Relaxed surfaces of Ta2N3F (Amm2)

Miller indices refer to the conventional cell with roughly a = 3.9 Å, b = 24.1 Å, c = 10.3 Å. A slab's termination, or an adsorbate's site, needn't be the most stable one. Unless it was free, the lattice is the bulk crystal's, which may come from another functional.

A (010) slab (6 F, 18 N and 12 Ta atoms), relaxed in r2SCAN:
36
Lattice="3.8908 0 0 0 10.1898 0 0 0 27.7617" pbc="T T F"
F 0 1.235 7.099
F 0 8.147 8.754
Ta 0 1.868 8.852
N 1.945 2.509 8.875
N 0 0.41 10.069
F 1.945 5.456 10.082
N 0 3.129 10.584
Ta 0 8.652 10.559
Ta 1.945 3.518 10.667
N 1.945 8.109 10.708
Ta 0 1.315 11.984
N 1.945 1.92 12.014
Ta 1.945 6.567 12.003
N 0 6.994 12.112
N 1.945 4.608 12.46
N 0 9.683 12.513
N 0 2.451 13.881
Ta 1.945 3.268 13.881
N 1.945 7.54 13.881
Ta 0 8.27 13.881
N 0 9.683 15.249
N 1.945 4.608 15.302
N 0 6.994 15.65
N 1.945 1.92 15.748
Ta 0 1.315 15.778
Ta 1.945 6.567 15.759
Ta 1.945 3.518 17.094
N 1.945 8.109 17.054
N 0 3.129 17.177
Ta 0 8.652 17.202
N 0 0.41 17.693
F 1.945 5.456 17.68
Ta 0 1.868 18.909
N 1.945 2.509 18.887
F 0 8.147 19.008
F 0 1.235 20.663
